Relaxed point defects in Pd3Sc4 (I4/mmm)

Each is one defect in a periodic cell, named by the atoms that it adds and removes. Nearby atoms may have rearranged, and its site needn't be the most stable one. Unless it was free, the lattice is the bulk crystal's, which may come from another functional.

One interstitial H atom (HPd24Sc32, net moment 1 μB), relaxed in r2SCAN with the lattice free:
57
Lattice="0 -6.635 0 -6.635 -6.635 0 16.5875 16.5875 -24.0472" pbc="T T T"
Pd 9.951 3.317 -24.038
Pd 13.27 9.952 -24.038
Pd 13.279 13.269 -24.035
Pd 16.577 13.269 -24.035
Sc 11.61 4.977 -22.417
Sc 11.61 8.291 -22.417
Sc 14.928 8.294 -22.418
Sc 14.928 11.609 -22.418
Pd 9.95 6.634 -20.798
Pd 9.954 9.952 -20.803
Pd 13.267 9.952 -20.803
Pd 13.271 13.269 -20.798
Sc 8.293 1.659 -19.174
Sc 8.293 4.974 -19.174
Sc 11.61 8.293 -19.173
Sc 11.61 11.61 -19.173
Sc 6.633 -0.001 -16.907
Sc 6.634 3.316 -16.908
Sc 9.953 6.634 -16.907
Sc 9.952 9.952 -16.908
Pd 4.975 1.66 -15.278
Pd 4.975 4.973 -15.278
Pd 8.293 4.977 -15.282
Pd 8.293 8.291 -15.282
Sc 3.315 -3.319 -13.663
Sc 3.318 -0.001 -13.662
Sc 6.632 -0.001 -13.662
Sc 6.635 3.316 -13.663
Pd 4.975 -1.659 -12.043
Pd 4.975 1.657 -12.043
Pd 8.293 4.985 -12.045
Pd 8.293 8.283 -12.045
Sc 3.309 -3.319 -10.426
Sc 3.317 -0.001 -10.41
Sc 6.642 3.316 -10.426
Sc 6.633 6.634 -10.41
Pd 1.658 -1.653 -8.787
Pd 1.658 1.651 -8.787
Pd 4.975 1.689 -8.832
Pd 4.975 4.944 -8.832
Sc -0.007 -6.636 -7.163
Sc -0.003 -3.319 -7.167
Sc 3.323 -0.001 -7.163
Sc 3.318 3.316 -7.167
H -1.66 -6.636 -6.017
Sc -1.66 -8.288 -4.871
Sc -1.66 -4.984 -4.871
Sc 1.658 -1.658 -4.866
Sc 1.658 1.656 -4.866
Pd -3.349 -6.636 -3.202
Pd -3.312 -3.319 -3.246
Pd -0.008 -3.319 -3.246
Pd 0.03 -0.001 -3.202
Sc -4.977 -11.604 -1.608
Sc -4.977 -8.303 -1.608
Sc -1.66 -4.978 -1.624
Sc -1.66 -1.659 -1.624
